Relaxed structures from a DFT study of Si2H6 adsorbed on Si-terminated NbSi2(10-12) precovered with 5.2 I per nm²

They can include metastable forms and reference structures, such as a clean host or a free molecule. Learned potentials proposed many of the starting structures, and made any amorphous part.

A slab (H6I8Nb27Si62), relaxed in rev-vdW-DF2 with the first 45 atoms held:
103
Lattice="14.3393 0 0 -4.658 10.7008 0 0 0 27.5" pbc="T T F"
Si 10.837 1.617 6
Si 6.56 2.243 6.037
Si -0.275 5.184 6
Si 9.787 5.81 6.037
Si 2.952 8.751 6
Si -1.325 9.377 6.037
Si 13.782 0.504 6.487
Si 2.67 4.071 6.487
Si 5.897 7.638 6.487
Nb 8.364 0.541 6.881
Si 4.105 1.081 6.863
Nb 11.592 4.108 6.881
Si 7.332 4.648 6.863
Nb 0.479 7.674 6.881
Si 10.559 8.215 6.863
Nb 0.284 2.986 7.313
Nb 3.511 6.553 7.313
Nb 6.738 10.12 7.313
Nb 1.702 0.082 7.744
Nb 4.929 3.648 7.744
Nb 8.156 7.215 7.744
Si 9.119 3.031 7.763
Si -1.993 6.598 7.763
Si 1.234 10.165 7.763
Si 12.238 1.901 8.138
Si 1.126 5.468 8.138
Si 4.353 9.035 8.138
Si 6.803 2.023 8.588
Si 2.526 2.649 8.626
Si 10.03 5.59 8.588
Si 5.753 6.216 8.626
Si -1.082 9.157 8.588
Si 8.981 9.783 8.626
Si 9.748 0.911 9.076
Si -1.364 4.478 9.076
Si 1.863 8.045 9.076
Nb 4.331 0.947 9.47
Si 0.071 1.487 9.451
Nb 7.558 4.514 9.47
Si 3.298 5.054 9.451
Nb 10.785 8.081 9.47
Si 6.525 8.621 9.451
Nb 10.589 3.393 9.901
Nb -0.523 6.96 9.901
Nb 2.704 10.526 9.901
Nb 12.008 0.501 10.288
Si 5.097 3.438 10.333
Nb 0.897 4.068 10.286
Si 8.309 7.002 10.334
Nb 4.119 7.638 10.279
Si -2.799 10.553 10.325
Si 8.224 2.297 10.706
Si 11.453 5.859 10.729
Si 0.336 9.43 10.702
Si 1.723 6.633 11.148
Si 4.954 10.201 11.146
Si 2.684 2.41 11.236
Si 12.837 3.062 11.152
Si 5.913 5.983 11.225
Si 9.133 9.549 11.242
Si 5.737 1.318 11.745
Si 8.976 4.864 11.708
Si -2.157 8.425 11.734
Nb 0.279 1.371 11.995
Nb 3.5 4.955 12
Nb 6.725 8.5 11.99
Si 10.474 1.848 12.178
Si -0.65 5.427 12.204
Si 2.591 8.981 12.183
Nb 3.347 0.206 12.421
Nb 6.589 3.787 12.451
Nb 9.761 7.34 12.548
Nb 8.004 0.812 12.834
Nb 0.108 7.954 12.832
Si 12.267 0.338 12.915
Si 1.157 3.915 12.903
Nb 11.243 4.365 12.854
Si 4.383 7.468 12.902
Si 4.213 2.75 13.104
Si 7.441 6.321 13.144
Si -3.628 9.875 13.137
Si 8.915 3.112 13.514
Si 1.027 10.254 13.502
Si -2.243 6.691 13.559
Si -1.094 2.874 13.736
Si 2.087 6.449 13.728
Si 5.316 9.98 13.731
H 9.014 6.405 14.003
Si 9.54 8.585 14.887
H -3.723 9.836 14.885
I 3.157 1.505 15.105
I 6.364 5.097 15.137
H 8.381 9.526 15.056
I -0.969 7.721 15.543
I 6.918 0.473 15.551
I 10.174 3.916 15.584
I -0.661 2.215 16.164
I 2.491 5.808 16.162
I 5.673 9.309 16.171
Si 9.913 7.837 17.095
H 10.861 6.696 17.221
H 8.562 7.408 17.57
H 10.387 8.988 17.92

A slab (H6I8Nb27Si62), relaxed in rev-vdW-DF2 with the first 45 atoms held:
103
Lattice="14.3393 0 0 -4.658 10.7008 0 0 0 27.5" pbc="T T F"
Si 10.837 1.617 6
Si 6.56 2.243 6.037
Si -0.275 5.184 6
Si 9.787 5.81 6.037
Si 2.952 8.751 6
Si -1.325 9.377 6.037
Si 13.782 0.504 6.487
Si 2.67 4.071 6.487
Si 5.897 7.638 6.487
Nb 8.364 0.541 6.881
Si 4.105 1.081 6.863
Nb 11.592 4.108 6.881
Si 7.332 4.648 6.863
Nb 0.479 7.674 6.881
Si 10.559 8.215 6.863
Nb 0.284 2.986 7.313
Nb 3.511 6.553 7.313
Nb 6.738 10.12 7.313
Nb 1.702 0.082 7.744
Nb 4.929 3.648 7.744
Nb 8.156 7.215 7.744
Si 9.119 3.031 7.763
Si -1.993 6.598 7.763
Si 1.234 10.165 7.763
Si 12.238 1.901 8.138
Si 1.126 5.468 8.138
Si 4.353 9.035 8.138
Si 6.803 2.023 8.588
Si 2.526 2.649 8.626
Si 10.03 5.59 8.588
Si 5.753 6.216 8.626
Si -1.082 9.157 8.588
Si 8.981 9.783 8.626
Si 9.748 0.911 9.076
Si -1.364 4.478 9.076
Si 1.863 8.045 9.076
Nb 4.331 0.947 9.47
Si 0.071 1.487 9.451
Nb 7.558 4.514 9.47
Si 3.298 5.054 9.451
Nb 10.785 8.081 9.47
Si 6.525 8.621 9.451
Nb 10.589 3.393 9.901
Nb -0.523 6.96 9.901
Nb 2.704 10.526 9.901
Nb 12.007 0.493 10.281
Si 5.092 3.434 10.326
Nb 0.904 4.075 10.288
Si 8.323 7 10.323
Nb 4.127 7.636 10.284
Si -2.788 10.567 10.324
Si 8.222 2.296 10.707
Si 11.453 5.86 10.708
Si 0.339 9.433 10.703
Si 12.83 3.046 11.116
Si 1.726 6.638 11.148
Si 4.953 10.204 11.147
Si 2.683 2.41 11.238
Si 5.916 5.976 11.236
Si 9.142 9.546 11.239
Si 5.737 1.309 11.748
Si 8.953 4.878 11.74
Si -2.148 8.446 11.744
Nb 0.276 1.381 11.999
Nb 3.503 4.957 11.994
Nb 6.73 8.52 11.991
Si 10.489 1.862 12.186
Si -0.622 5.43 12.187
Si 2.59 8.989 12.178
Nb 3.352 0.206 12.438
Nb 6.575 3.773 12.44
Nb 9.805 7.341 12.438
Nb 8.005 0.81 12.844
Nb 0.123 7.954 12.837
Si 12.252 0.311 12.913
Si 1.189 3.949 12.916
Nb 11.214 4.4 12.866
Si 4.396 7.491 12.898
Si 4.207 2.753 13.111
Si 7.443 6.325 13.109
Si -3.662 9.886 13.106
Si -1.152 2.913 13.517
Si 8.906 3.105 13.512
Si -2.196 6.699 13.515
Si 1.024 10.256 13.514
Si 2.167 6.524 13.739
Si 5.293 9.959 13.735
I 3.121 1.509 15.133
I 6.38 5.085 15.105
I 9.616 8.638 15.115
I 6.919 0.472 15.561
I 10.121 4.069 15.584
I -0.939 7.617 15.558
H 12.246 1.278 15.792
H 0.314 3.71 15.861
I 2.658 6.045 16.197
I 5.69 9.22 16.152
Si 12.836 1.467 17.154
Si -0.324 3.498 17.197
H 13.773 0.331 17.417
H -1.239 4.648 17.468
H 11.743 1.438 18.17
H 0.748 3.475 18.238

A slab (H6I8Nb27Si62), relaxed in rev-vdW-DF2 with the first 45 atoms held:
103
Lattice="14.3393 0 0 -4.658 10.7008 0 0 0 27.5" pbc="T T F"
Si 10.837 1.617 6
Si 6.56 2.243 6.037
Si -0.275 5.184 6
Si 9.787 5.81 6.037
Si 2.952 8.751 6
Si -1.325 9.377 6.037
Si 13.782 0.504 6.487
Si 2.67 4.071 6.487
Si 5.897 7.638 6.487
Nb 8.364 0.541 6.881
Si 4.105 1.081 6.863
Nb 11.592 4.108 6.881
Si 7.332 4.648 6.863
Nb 0.479 7.674 6.881
Si 10.559 8.215 6.863
Nb 0.284 2.986 7.313
Nb 3.511 6.553 7.313
Nb 6.738 10.12 7.313
Nb 1.702 0.082 7.744
Nb 4.929 3.648 7.744
Nb 8.156 7.215 7.744
Si 9.119 3.031 7.763
Si -1.993 6.598 7.763
Si 1.234 10.165 7.763
Si 12.238 1.901 8.138
Si 1.126 5.468 8.138
Si 4.353 9.035 8.138
Si 6.803 2.023 8.588
Si 2.526 2.649 8.626
Si 10.03 5.59 8.588
Si 5.753 6.216 8.626
Si -1.082 9.157 8.588
Si 8.981 9.783 8.626
Si 9.748 0.911 9.076
Si -1.364 4.478 9.076
Si 1.863 8.045 9.076
Nb 4.331 0.947 9.47
Si 0.071 1.487 9.451
Nb 7.558 4.514 9.47
Si 3.298 5.054 9.451
Nb 10.785 8.081 9.47
Si 6.525 8.621 9.451
Nb 10.589 3.393 9.901
Nb -0.523 6.96 9.901
Nb 2.704 10.526 9.901
Nb 12.015 0.504 10.286
Si 5.095 3.434 10.324
Nb 0.9 4.069 10.287
Si 8.325 6.999 10.322
Nb 4.124 7.63 10.286
Si -2.791 10.567 10.326
Si 8.224 2.294 10.707
Si 11.451 5.865 10.705
Si 0.336 9.431 10.707
Si 12.84 3.072 11.148
Si 1.725 6.636 11.148
Si 4.945 10.18 11.111
Si 2.688 2.412 11.241
Si 5.914 5.979 11.241
Si 9.142 9.543 11.235
Si 5.726 1.313 11.744
Si 8.965 4.878 11.745
Si -2.149 8.444 11.749
Nb 0.276 1.387 11.993
Nb 3.503 4.954 11.993
Nb 6.734 8.516 11.994
Si 10.491 1.865 12.182
Si -0.638 5.425 12.176
Si 2.597 8.993 12.178
Nb 3.349 0.207 12.442
Nb 6.578 3.776 12.44
Nb 9.807 7.34 12.435
Nb 11.234 4.383 12.841
Nb 0.119 7.945 12.842
Si 12.298 0.369 12.908
Nb 7.99 0.828 12.86
Si 1.159 3.925 12.908
Si 4.37 7.463 12.92
Si 4.217 2.76 13.112
Si 7.454 6.32 13.104
Si -3.674 9.887 13.11
Si 8.914 3.128 13.515
Si -2.204 6.685 13.514
Si 5.313 10.055 13.521
Si 1.025 10.238 13.511
Si -1.096 2.904 13.732
Si 2.085 6.416 13.735
I 3.163 1.521 15.115
I 6.395 5.093 15.126
I 9.585 8.646 15.126
I 6.923 0.463 15.588
I 10.17 4.035 15.565
I -0.963 7.601 15.56
H 5.967 9.778 15.677
I -0.689 2.22 16.167
I 2.511 5.756 16.171
H 4.448 8.456 17.02
Si 5.715 9.244 17.072
H 6.849 8.328 17.406
H 9.288 1.374 18.028
Si 10.233 0.349 18.564
H 11.573 0.972 18.761
H 5.061 10.566 19.88

A slab (H6I8Nb27Si62), relaxed in rev-vdW-DF2 with the first 45 atoms held:
103
Lattice="14.3393 0 0 -4.658 10.7008 0 0 0 27.5" pbc="T T F"
Si 10.837 1.617 6
Si 6.56 2.243 6.037
Si -0.275 5.184 6
Si 9.787 5.81 6.037
Si 2.952 8.751 6
Si -1.325 9.377 6.037
Si 13.782 0.504 6.487
Si 2.67 4.071 6.487
Si 5.897 7.638 6.487
Nb 8.364 0.541 6.881
Si 4.105 1.081 6.863
Nb 11.592 4.108 6.881
Si 7.332 4.648 6.863
Nb 0.479 7.674 6.881
Si 10.559 8.215 6.863
Nb 0.284 2.986 7.313
Nb 3.511 6.553 7.313
Nb 6.738 10.12 7.313
Nb 1.702 0.082 7.744
Nb 4.929 3.648 7.744
Nb 8.156 7.215 7.744
Si 9.119 3.031 7.763
Si -1.993 6.598 7.763
Si 1.234 10.165 7.763
Si 12.238 1.901 8.138
Si 1.126 5.468 8.138
Si 4.353 9.035 8.138
Si 6.803 2.023 8.588
Si 2.526 2.649 8.626
Si 10.03 5.59 8.588
Si 5.753 6.216 8.626
Si -1.082 9.157 8.588
Si 8.981 9.783 8.626
Si 9.748 0.911 9.076
Si -1.364 4.478 9.076
Si 1.863 8.045 9.076
Nb 4.331 0.947 9.47
Si 0.071 1.487 9.451
Nb 7.558 4.514 9.47
Si 3.298 5.054 9.451
Nb 10.785 8.081 9.47
Si 6.525 8.621 9.451
Nb 10.589 3.393 9.901
Nb -0.523 6.96 9.901
Nb 2.704 10.526 9.901
Nb 12.007 0.493 10.281
Si 5.092 3.434 10.326
Nb 0.904 4.075 10.288
Si 8.323 7 10.323
Nb 4.127 7.636 10.284
Si -2.788 10.567 10.324
Si 8.222 2.296 10.707
Si 11.453 5.86 10.708
Si 0.339 9.433 10.703
Si 12.83 3.046 11.116
Si 1.726 6.638 11.148
Si 4.953 10.204 11.148
Si 2.683 2.41 11.238
Si 5.916 5.976 11.236
Si 9.142 9.546 11.239
Si 5.737 1.31 11.748
Si 8.953 4.879 11.74
Si -2.148 8.446 11.744
Nb 0.276 1.382 11.999
Nb 3.503 4.957 11.994
Nb 6.73 8.52 11.991
Si 10.488 1.862 12.186
Si -0.622 5.43 12.187
Si 2.59 8.989 12.178
Nb 3.352 0.206 12.437
Nb 6.575 3.773 12.44
Nb 9.804 7.342 12.438
Nb 8.005 0.811 12.844
Nb 0.123 7.954 12.837
Si 12.252 0.311 12.912
Si 1.189 3.949 12.916
Nb 11.213 4.4 12.866
Si 4.396 7.49 12.898
Si 4.207 2.753 13.111
Si 7.442 6.325 13.109
Si -3.661 9.886 13.106
Si -1.153 2.912 13.517
Si 8.905 3.106 13.512
Si -2.196 6.699 13.515
Si 1.024 10.255 13.513
Si 2.165 6.522 13.739
Si 5.291 9.957 13.735
I 3.121 1.509 15.133
I 6.379 5.085 15.105
I 9.616 8.64 15.116
I 6.919 0.473 15.561
I 10.119 4.07 15.584
I -0.938 7.618 15.558
H 12.246 1.271 15.791
H 0.324 3.694 15.87
I 2.656 6.043 16.197
I 5.688 9.217 16.151
Si 12.821 1.469 17.158
Si -0.333 3.495 17.2
H 13.751 0.332 17.441
H -1.25 4.65 17.446
H 11.717 1.452 18.163
H 0.724 3.48 18.255

A slab (H6I8Nb27Si62), relaxed in rev-vdW-DF2 with the first 45 atoms held:
103
Lattice="14.3393 0 0 -4.658 10.7008 0 0 0 27.5" pbc="T T F"
Si 10.837 1.617 6
Si 6.56 2.243 6.037
Si -0.275 5.184 6
Si 9.787 5.81 6.037
Si 2.952 8.751 6
Si -1.325 9.377 6.037
Si 13.782 0.504 6.487
Si 2.67 4.071 6.487
Si 5.897 7.638 6.487
Nb 8.364 0.541 6.881
Si 4.105 1.081 6.863
Nb 11.592 4.108 6.881
Si 7.332 4.648 6.863
Nb 0.479 7.674 6.881
Si 10.559 8.215 6.863
Nb 0.284 2.986 7.313
Nb 3.511 6.553 7.313
Nb 6.738 10.12 7.313
Nb 1.702 0.082 7.744
Nb 4.929 3.648 7.744
Nb 8.156 7.215 7.744
Si 9.119 3.031 7.763
Si -1.993 6.598 7.763
Si 1.234 10.165 7.763
Si 12.238 1.901 8.138
Si 1.126 5.468 8.138
Si 4.353 9.035 8.138
Si 6.803 2.023 8.588
Si 2.526 2.649 8.626
Si 10.03 5.59 8.588
Si 5.753 6.216 8.626
Si -1.082 9.157 8.588
Si 8.981 9.783 8.626
Si 9.748 0.911 9.076
Si -1.364 4.478 9.076
Si 1.863 8.045 9.076
Nb 4.331 0.947 9.47
Si 0.071 1.487 9.451
Nb 7.558 4.514 9.47
Si 3.298 5.054 9.451
Nb 10.785 8.081 9.47
Si 6.525 8.621 9.451
Nb 10.589 3.393 9.901
Nb -0.523 6.96 9.901
Nb 2.704 10.526 9.901
Nb 12.009 0.496 10.284
Si 5.094 3.433 10.326
Nb 0.903 4.072 10.286
Si 8.321 7.002 10.323
Nb 4.127 7.637 10.288
Si -2.787 10.567 10.323
Si 8.221 2.296 10.706
Si 11.452 5.861 10.705
Si 0.339 9.432 10.705
Si 12.83 3.044 11.112
Si 1.728 6.639 11.148
Si 4.952 10.203 11.148
Si 2.686 2.409 11.236
Si 5.915 5.979 11.241
Si 9.142 9.545 11.24
Si 5.736 1.309 11.75
Si 8.952 4.878 11.741
Si -2.147 8.444 11.745
Nb 0.278 1.381 11.999
Nb 3.503 4.955 11.994
Nb 6.731 8.522 11.993
Si 10.482 1.859 12.18
Si -0.62 5.431 12.182
Si 2.588 8.993 12.175
Nb 3.352 0.205 12.437
Nb 6.575 3.774 12.442
Nb 9.807 7.34 12.435
Nb 8.005 0.811 12.842
Nb 0.122 7.949 12.841
Si 12.26 0.331 12.917
Si 1.191 3.942 12.911
Nb 11.214 4.396 12.857
Si 4.39 7.503 12.911
Si 4.211 2.753 13.108
Si 7.445 6.327 13.11
Si -3.659 9.884 13.105
Si -1.129 2.944 13.52
Si 8.908 3.106 13.512
Si -2.196 6.693 13.512
Si 1.023 10.251 13.515
Si 2.148 6.493 13.732
Si 5.336 10.013 13.738
I 3.137 1.509 15.13
I 6.389 5.092 15.114
I 9.63 8.627 15.115
I 6.929 0.457 15.562
I 10.149 4.036 15.58
I -0.938 7.586 15.568
H -0.486 3.061 15.849
I 2.569 5.839 16.172
I 5.8 9.426 16.184
H -0.11 0.794 16.605
Si -0.509 2.16 17.06
H 12.424 2.109 17.56
H 2.36 2.904 18.266
Si 0.939 2.97 18.717
H 0.594 4.38 19.06
H 0.785 2.123 19.939

A slab (H6I8Nb27Si62), relaxed in rev-vdW-DF2 with the first 45 atoms held:
103
Lattice="14.3393 0 0 -4.658 10.7008 0 0 0 27.5" pbc="T T F"
Si 10.837 1.617 6
Si 6.56 2.243 6.037
Si -0.275 5.184 6
Si 9.787 5.81 6.037
Si 2.952 8.751 6
Si -1.325 9.377 6.037
Si 13.782 0.504 6.487
Si 2.67 4.071 6.487
Si 5.897 7.638 6.487
Nb 8.364 0.541 6.881
Si 4.105 1.081 6.863
Nb 11.592 4.108 6.881
Si 7.332 4.648 6.863
Nb 0.479 7.674 6.881
Si 10.559 8.215 6.863
Nb 0.284 2.986 7.313
Nb 3.511 6.553 7.313
Nb 6.738 10.12 7.313
Nb 1.702 0.082 7.744
Nb 4.929 3.648 7.744
Nb 8.156 7.215 7.744
Si 9.119 3.031 7.763
Si -1.993 6.598 7.763
Si 1.234 10.165 7.763
Si 12.238 1.901 8.138
Si 1.126 5.468 8.138
Si 4.353 9.035 8.138
Si 6.803 2.023 8.588
Si 2.526 2.649 8.626
Si 10.03 5.59 8.588
Si 5.753 6.216 8.626
Si -1.082 9.157 8.588
Si 8.981 9.783 8.626
Si 9.748 0.911 9.076
Si -1.364 4.478 9.076
Si 1.863 8.045 9.076
Nb 4.331 0.947 9.47
Si 0.071 1.487 9.451
Nb 7.558 4.514 9.47
Si 3.298 5.054 9.451
Nb 10.785 8.081 9.47
Si 6.525 8.621 9.451
Nb 10.589 3.393 9.901
Nb -0.523 6.96 9.901
Nb 2.704 10.526 9.901
Nb 12.007 0.493 10.281
Si 5.092 3.434 10.326
Nb 0.904 4.075 10.288
Si 8.323 7 10.323
Nb 4.127 7.636 10.284
Si -2.788 10.567 10.324
Si 8.222 2.296 10.707
Si 11.453 5.86 10.708
Si 0.339 9.434 10.703
Si 12.83 3.046 11.116
Si 1.726 6.638 11.148
Si 4.953 10.204 11.147
Si 2.684 2.41 11.238
Si 5.916 5.976 11.236
Si 9.143 9.546 11.239
Si 5.737 1.309 11.748
Si 8.953 4.878 11.74
Si -2.148 8.446 11.744
Nb 0.276 1.382 11.999
Nb 3.503 4.958 11.994
Nb 6.73 8.52 11.991
Si 10.488 1.862 12.185
Si -0.621 5.43 12.187
Si 2.59 8.989 12.178
Nb 3.352 0.206 12.438
Nb 6.575 3.773 12.44
Nb 9.805 7.341 12.437
Nb 8.005 0.81 12.843
Nb 0.123 7.954 12.837
Si 12.253 0.312 12.912
Si 1.19 3.95 12.917
Nb 11.213 4.399 12.866
Si 4.398 7.492 12.898
Si 4.207 2.753 13.111
Si 7.443 6.325 13.109
Si -3.661 9.886 13.106
Si -1.152 2.913 13.517
Si 8.906 3.105 13.512
Si -2.195 6.699 13.515
Si 1.024 10.255 13.513
Si 2.171 6.529 13.739
Si 5.297 9.964 13.735
I 3.121 1.51 15.134
I 6.383 5.085 15.106
I 9.618 8.637 15.115
I 6.919 0.472 15.561
I 10.124 4.062 15.585
I -0.937 7.616 15.558
H 12.291 1.274 15.8
H 0.328 3.743 15.851
I 2.67 6.068 16.198
I 5.699 9.235 16.154
Si 12.892 1.472 17.157
Si -0.298 3.519 17.191
H 13.847 0.349 17.41
H -1.23 4.653 17.469
H 11.809 1.428 18.184
H 0.779 3.512 18.227
